Relaxed point defects in Sr2PtTiO6 (I4/m)

Each is one defect in a periodic cell, named by the atoms that it adds and removes. Nearby atoms may have rearranged, and its site needn't be the most stable one. Unless it was free, the lattice is the bulk crystal's, which may come from another functional.

One interstitial B atom (BO36Pt6Sr12Ti6, charge -1), loosely relaxed in r2SCAN:
61
Lattice="8.2927 -2.7642 -3.9562 2.7642 8.2927 -3.9562 8.2927 2.7642 3.9562" pbc="T T T"
Sr 8.231 5.54 -5.927
O 11.19 5.492 -5.938
Sr 13.822 5.539 -5.911
Sr 10.992 2.756 -5.775
O 9.485 4.267 -4.229
O 15.054 4.261 -4.098
O 9.801 7.038 -4.147
O 6.651 3.957 -4.009
Ti 5.434 5.581 -3.954
O 4.594 7.361 -3.979
Pt 8.268 8.272 -3.953
O 9.43 -1.171 -3.908
Ti 10.99 -0.007 -3.907
Pt 8.248 2.746 -3.933
O 12.259 3.99 -3.858
Ti 10.986 5.49 -3.934
O 7.091 6.692 -3.873
O 12.498 6.763 -3.865
O 15.321 6.943 -3.928
Pt 2.799 8.239 -3.936
Pt 13.811 8.266 -3.946
O 7.031 1.148 -3.76
O 9.845 1.53 -3.778
O 10.715 5.461 -2.186
Sr 13.948 5.459 -2.215
Sr 11.014 8.254 -2.171
O 5.388 -0.068 -1.974
O 11.057 -0.128 -1.987
O 13.888 2.709 -1.961
O 16.479 5.335 -1.981
O 5.442 5.47 -2.006
O 13.846 8.366 -1.961
Sr 8.333 -0.03 -1.939
Sr 13.771 -0.036 -1.933
O 2.347 2.78 -1.944
O 8.345 2.921 -1.928
Sr 8.253 5.524 -1.948
O 8.412 8.272 -1.929
Sr 5.701 2.742 -1.848
Sr 16.375 2.688 -1.795
Sr 11.036 2.915 -1.842
O 12.335 1.455 -0.083
O 12.542 4.02 -0.067
Pt 12.216 5.96 -0.06
O 15.002 1.143 0.031
O 3.948 1.277 -0.032
O 9.606 1.371 -0.036
O 6.857 1.498 -0.029
Ti 13.792 2.711 0.04
O 4.254 3.91 -0.021
O 7.032 4.221 -0.011
Pt 5.493 5.485 -0.01
O 11.924 7.902 -0.039
Ti 8.354 8.227 0.032
Ti 8.286 2.793 0.068
O 9.76 9.459 0.107
O 9.767 4.199 0.185
O 9.406 6.584 0.159
B 10.247 5.502 0.603
O 8.243 2.713 1.949
Sr 11.092 2.808 1.925

One interstitial B atom (BO36Pt6Sr12Ti6, atomic moments summing to 0.9 μB), loosely relaxed in r2SCAN:
61
Lattice="8.2927 -2.7642 -3.9562 2.7642 8.2927 -3.9562 8.2927 2.7642 3.9562" pbc="T T T"
Sr 8.277 5.526 -5.918
O 11.098 5.536 -5.919
Sr 13.83 5.539 -5.908
Sr 10.976 2.764 -5.8
O 15.072 4.249 -4.096
O 6.621 3.953 -4.015
O 12.273 4.015 -3.953
O 9.489 4.302 -4.047
Ti 5.474 5.591 -3.961
O 9.805 7.022 -4.008
Pt 13.818 8.269 -3.954
O 9.44 -1.166 -3.929
Ti 10.987 -0.006 -3.899
Pt 8.234 2.758 -3.915
Ti 11.036 5.503 -3.931
O 7.09 6.692 -3.856
O 12.5 6.772 -3.898
O 15.322 6.937 -3.927
O 4.576 7.335 -3.937
Pt 2.797 8.251 -3.938
Pt 8.27 8.268 -3.942
O 6.99 1.185 -3.794
O 9.824 1.531 -3.797
Sr 13.997 5.472 -2.236
Sr 11.025 8.329 -2.168
O 10.946 5.465 -2.069
O 5.456 -0.114 -1.97
O 11.064 -0.127 -1.995
O 2.412 2.797 -1.988
O 13.839 2.794 -1.964
O 5.45 5.394 -2.016
O 16.52 5.39 -1.972
O 13.855 8.366 -1.966
Sr 8.293 -0.033 -1.936
Sr 13.776 -0.024 -1.948
Sr 5.645 2.713 -1.854
O 8.299 2.913 -1.913
Sr 11.049 2.864 -1.879
Sr 8.305 5.522 -1.941
O 8.394 8.293 -1.924
Sr 16.35 2.708 -1.79
Pt 12.102 5.891 -0.24
O 3.958 1.283 -0.071
O 9.619 1.381 -0.061
O 12.372 1.414 -0.09
O 11.957 7.84 -0.067
O 15.017 1.164 -0.02
O 6.846 1.491 -0.037
Ti 13.78 2.708 0.039
O 4.227 3.935 -0.017
O 12.445 3.956 0.003
O 6.997 4.201 0.046
Pt 5.49 5.489 -0.02
Ti 8.353 8.248 0.017
Ti 8.269 2.795 0.055
O 9.778 9.465 0.093
O 9.709 4.209 0.194
O 9.405 6.592 0.162
B 10.187 5.485 0.615
Sr 11.075 2.789 1.929
O 8.278 2.682 1.956

One interstitial B atom (BO36Pt6Sr12Ti6, charge +2, atomic moments summing to 1 μB), loosely relaxed in r2SCAN:
61
Lattice="8.2927 -2.7642 -3.9562 2.7642 8.2927 -3.9562 8.2927 2.7642 3.9562" pbc="T T T"
Sr 13.781 5.54 -5.963
Sr 8.242 5.556 -5.954
O 11.211 5.558 -5.917
O 9.524 4.215 -4.268
O 9.644 -1.349 -3.994
O 6.695 4.008 -3.953
Ti 10.985 5.455 -4.004
O 4.308 7.034 -4.011
O 9.794 6.967 -4.038
O 15.42 7.015 -3.992
Ti 11.084 -0.017 -3.92
O 9.757 1.41 -3.944
Pt 8.216 2.702 -3.9
Pt 13.768 2.733 -3.916
Ti 5.52 5.563 -3.929
O 12.508 6.821 -3.896
Pt 2.775 8.264 -3.946
O 12.248 4.027 -3.841
O 15.04 4.354 -3.828
O 7.036 6.756 -3.829
O 6.97 1.288 -3.323
B 15.261 4.3 -2.463
O 5.383 5.475 -2.092
Sr 11.102 8.336 -2.11
O 5.325 -0.178 -1.987
O 11.038 -0.119 -2.023
O 2.837 2.822 -1.959
Sr 5.469 2.81 -1.959
Sr 10.995 2.774 -1.95
O 8.481 3.01 -1.977
O 16.191 5.175 -1.973
Sr 8.274 5.503 -2.002
O 10.855 5.472 -2.024
O 8.411 8.35 -1.996
O 13.911 8.394 -1.999
Sr 8.401 -0.106 -1.919
Sr 2.811 5.466 -1.926
Sr 13.4 5.857 -1.869
O 14.508 3.42 -1.754
O 12.435 1.549 -0.282
O 6.836 1.503 -0.169
O 12.201 7.137 -0.162
Ti 8.425 8.397 -0.173
O 9.571 1.286 -0.068
Pt 5.537 -0.018 -0.038
Pt 11.112 0.016 -0.046
O 4.029 1.267 -0.001
O 15.081 1.309 -0.031
Ti 8.266 2.747 -0.049
O 7.057 4.242 0.029
O 12.562 4.258 -0.047
Pt 11 5.532 -0.005
Ti 13.887 2.829 0.12
O 4.228 3.976 0.097
O 9.416 6.772 0.053
O 9.801 3.948 0.164
O 9.811 9.497 0.19
Sr 5.536 2.793 1.931
O 8.191 2.621 1.955
Sr 11.076 2.704 1.968
Sr 8.598 5.161 2.02

One interstitial Co atom (CoO36Pt6Sr12Ti6, charge +3, atomic moments summing to 1.9 μB), loosely relaxed in r2SCAN:
61
Lattice="8.2927 -2.7642 -3.9562 2.7642 8.2927 -3.9562 8.2927 2.7642 3.9562" pbc="T T T"
Pt 11.051 5.515 -7.893
Sr 8.263 5.512 -5.907
O 11.004 5.506 -5.91
Sr 13.775 5.571 -5.934
O 7.112 1.179 -4.149
O 9.87 1.514 -3.966
O 6.714 4.006 -3.978
O 12.242 4.016 -3.953
Ti 11 5.526 -4.006
O 7.053 6.737 -3.982
O 12.521 6.8 -4.038
O 15.387 7.03 -3.959
O 9.837 7.05 -4.005
O 9.592 -1.272 -3.88
Ti 11.113 0.004 -3.912
Pt 8.309 2.772 -3.935
O 9.492 4.34 -3.943
Ti 5.536 5.577 -3.911
O 4.313 7.05 -3.9
O 15.001 4.351 -3.77
Sr 8.338 -0.041 -1.984
O 11.108 0.023 -2.008
O 5.562 0.066 -1.994
Sr 5.512 2.793 -1.975
O 8.278 2.764 -1.962
Sr 11.021 2.806 -1.985
O 13.926 2.871 -1.984
Co 15.203 4.147 -1.981
O 16.479 5.424 -1.979
Sr 2.8 5.488 -1.977
O 5.541 5.529 -2
Sr 8.308 5.501 -1.986
O 10.966 5.57 -2.012
O 8.259 8.228 -1.968
Sr 11.038 8.351 -2.038
O 13.784 8.387 -1.968
O 2.854 2.723 -1.949
Sr 13.393 5.959 -1.941
O 9.507 1.243 -0.062
Ti 8.284 2.716 -0.051
O 12.648 4.29 -0.052
Ti 8.367 8.356 -0.119
Pt 5.528 0 -0.003
Pt 11.062 0.014 -0.025
O 3.983 1.243 0.044
O 15.019 1.264 -0.003
O 6.767 1.557 0.02
O 12.311 1.566 -0.04
O 9.85 3.927 0.029
O 4.328 3.954 -0.018
O 7.106 4.287 0.016
Pt 5.511 5.521 -0.028
Pt 11.056 5.529 -0.003
O 9.465 6.767 0.047
O 12.263 7.131 -0.034
O 9.802 9.492 0.033
Ti 13.746 2.702 0.113
Sr 5.557 2.781 1.946
Sr 8.72 5.098 1.937
O 8.33 2.671 1.963
Sr 11.074 2.706 2.033

One interstitial Co atom (CoO36Pt6Sr12Ti6, charge +1), loosely relaxed in r2SCAN:
61
Lattice="8.2927 -2.7642 -3.9562 2.7642 8.2927 -3.9562 8.2927 2.7642 3.9562" pbc="T T T"
Sr 8.306 5.526 -5.972
Sr 13.791 5.542 -5.961
Sr 11.075 2.789 -5.911
O 10.836 5.424 -5.924
O 6.907 6.887 -4.213
O 12.408 6.932 -4.239
O 6.82 1.416 -4.077
O 6.899 4.187 -4.15
O 12.471 4.231 -4.096
Ti 5.475 5.527 -3.975
Ti 11.118 5.538 -3.975
Ti 16.58 5.563 -3.967
Ti 11.105 0.015 -3.927
Pt 8.292 2.77 -3.948
Pt 13.793 2.772 -3.934
O 4.186 6.91 -3.85
O 9.734 6.931 -3.911
Pt 2.768 8.284 -3.947
O 9.767 4.122 -3.819
O 15.179 6.839 -3.808
O 9.671 -1.346 -3.687
O 9.678 1.349 -3.745
O 15.294 4.048 -3.547
Sr 8.26 5.548 -2.482
O 5.747 0.112 -1.974
O 11.349 0.093 -1.987
Sr 5.506 2.76 -1.99
Sr 11.018 2.779 -1.988
Sr 13.857 5.514 -1.953
O 5.771 5.623 -2.002
O 11.335 5.619 -2.023
O 16.851 5.569 -2.004
O 13.529 8.207 -1.957
Sr 11.022 8.261 -1.999
Sr 8.275 0.02 -1.924
Sr 13.858 0.033 -1.948
O 2.514 2.683 -1.941
O 8.021 2.732 -1.939
O 13.541 2.683 -1.919
O 8.022 8.234 -1.935
Sr 16.612 2.761 -1.463
O 9.598 4.232 -0.396
O 4.097 4.145 -0.263
O 9.598 6.853 -0.246
O 9.674 9.612 -0.222
O 4.113 1.406 -0.098
O 9.697 1.459 -0.133
Pt 5.521 0.02 0.004
Pt 11.056 0.005 0.006
O 15.134 1.365 -0.033
Ti 8.293 2.745 0.024
Ti 13.757 2.766 0.034
Co 8.286 5.503 0.003
Pt 11.077 5.531 -0.01
O 6.921 1.437 0.242
O 12.419 4.09 0.157
O 6.95 4.183 0.244
O 12.461 1.38 0.298
O 12.467 6.941 0.272
O 8.555 2.844 1.949
Sr 11.079 2.766 2.017

One interstitial Co atom (CoO36Pt6Sr12Ti6, charge +2, atomic moments summing to 1 μB), loosely relaxed in r2SCAN:
61
Lattice="8.2927 -2.7642 -3.9562 2.7642 8.2927 -3.9562 8.2927 2.7642 3.9562" pbc="T T T"
Pt 11.05 5.506 -7.891
Sr 8.262 5.504 -5.929
O 11.005 5.499 -5.91
Sr 13.779 5.566 -5.923
O 7.164 1.115 -4.08
O 9.893 1.53 -3.96
O 6.699 3.992 -3.975
O 12.22 4 -3.958
O 9.47 4.364 -3.951
Ti 10.995 5.52 -4.007
O 7.068 6.721 -3.986
O 12.523 6.797 -4.044
O 9.854 7.069 -4.006
O 15.409 7.068 -3.97
O 9.589 -1.267 -3.874
Ti 11.117 0.01 -3.911
Pt 8.303 2.762 -3.933
Ti 5.538 5.567 -3.914
O 4.328 7.055 -3.904
O 14.949 4.414 -3.839
Sr 8.334 -0.036 -1.995
O 11.108 0.03 -2.008
O 5.555 0.065 -1.997
Sr 5.521 2.788 -1.979
Sr 11.038 2.805 -1.975
O 13.914 2.862 -1.988
Co 15.203 4.147 -1.981
O 16.492 5.432 -1.974
Sr 2.782 5.489 -1.987
O 5.533 5.518 -2.012
Sr 8.299 5.506 -1.983
O 10.965 5.563 -2.013
Sr 13.422 5.931 -1.96
O 8.266 8.228 -1.965
Sr 11.031 8.35 -2.035
O 13.786 8.385 -1.972
O 2.854 2.73 -1.949
O 8.287 2.776 -1.95
O 9.492 1.239 -0.058
O 12.248 7.141 -0.05
Ti 8.331 8.323 -0.097
Pt 5.528 0 -0.003
Pt 11.063 0.023 -0.027
O 3.966 1.225 0.044
O 14.996 1.226 0.008
O 6.752 1.572 0.024
O 12.307 1.589 -0.034
Ti 8.282 2.727 -0.048
O 4.35 3.929 -0.01
O 9.865 3.916 0.044
O 7.121 4.301 0.013
O 12.663 4.309 -0.045
Pt 5.517 5.531 -0.029
Pt 11.056 5.529 -0.003
O 9.45 6.748 0.039
O 9.806 9.468 0.028
Ti 13.782 2.735 0.091
O 8.327 2.673 1.966
Sr 11.081 2.707 2.029
Sr 5.558 2.79 1.967
Sr 8.691 5.126 1.955
